Relaxed structures: In0.9375Ga0.0625As/In0.6875Ga0.3125As on In0.75Al0.25As(001)

Each layer is strained to the substrate's lattice, and an alloy is one quasirandom cell.

A superlattice of the two layers (As48Ga7In41), relaxed in r2SCAN:
96
Lattice="8.4584 0 0 0 8.4584 0 0 0 36.2027" pbc="T T T"
In 0.013 0.008 0.819
In 4.217 0.007 0.831
In 0.012 4.217 0.759
In 4.218 4.217 0.814
As 6.348 0.006 2.343
As 6.359 4.221 2.316
As 2.111 0.019 2.379
As 2.099 4.207 2.351
In 2.11 2.12 3.943
In 6.348 2.12 3.881
In 2.11 6.336 3.876
In 6.348 6.336 3.859
As 4.235 6.34 5.4
As 8.452 6.342 5.408
As 4.257 2.116 5.455
As 8.43 2.115 5.463
In 4.257 4.252 6.971
In 8.431 4.253 6.973
In 4.257 8.433 6.972
In 8.431 8.433 6.976
As 2.114 -0.001 8.471
As 2.115 4.229 8.462
As 6.344 4.33 8.561
As 6.345 8.357 8.57
In 2.111 2.12 9.999
In 6.347 2.12 9.999
In 2.111 6.338 9.997
Ga 6.346 6.337 9.998
As 4.33 6.336 11.423
As 8.357 6.327 11.439
As 4.23 2.123 11.522
As 8.458 2.132 11.537
In 4.253 4.258 13.027
In 4.253 8.431 12.998
In 8.434 8.432 13.003
In 8.433 4.257 13.068
As 2.117 8.43 14.505
As 6.321 4.236 14.626
As 2.134 4.257 14.571
As 6.341 8.454 14.56
In 2.137 2.085 16.055
In 6.322 2.086 16.122
In 2.135 6.375 16.117
In 6.321 6.375 16.137
As 0.02 2.097 17.593
As 0.006 6.364 17.628
As 4.209 2.005 17.674
As 4.221 6.456 17.709
Ga 4.218 0.013 19.136
In 0.012 4.219 19.11
In 4.218 4.22 19.104
In 0.01 0.013 19.177
As 2.235 0.009 20.613
As 6.223 0.023 20.582
As 2.118 4.225 20.645
As 6.341 4.21 20.612
In 6.303 6.341 22.105
In 2.16 2.12 22.184
In 6.3 2.12 22.174
In 2.163 6.343 22.165
As 8.437 6.354 23.607
As 8.456 2.108 23.663
As 4.261 6.243 23.736
As 4.233 2.223 23.791
Ga 4.252 4.258 25.198
In 8.434 4.255 25.177
In 4.254 8.441 25.175
In 8.431 8.437 25.171
As 2.219 4.33 26.595
As 6.341 0.002 26.742
As 6.238 4.231 26.683
As 2.114 8.36 26.653
In 2.151 2.122 28.041
Ga 2.154 6.342 28.033
Ga 6.31 6.344 28.042
Ga 6.303 2.116 28.051
As 0.003 6.317 29.307
As 8.357 2.139 29.394
As 4.233 6.428 29.432
As 4.326 2.025 29.52
In 4.253 4.251 30.927
In 8.434 4.254 30.918
Ga 4.256 8.433 30.901
In 8.439 8.432 30.863
As 6.257 8.427 32.347
As 2.208 8.453 32.293
As 2.112 4.229 32.418
As 6.346 4.249 32.476
In 2.136 2.078 33.901
In 6.325 2.075 33.921
In 2.136 6.374 33.908
In 6.325 6.374 33.978
As 0.008 2.083 35.431
As 4.223 2.103 35.473
As 4.208 6.349 35.504
As 0.022 6.371 35.46
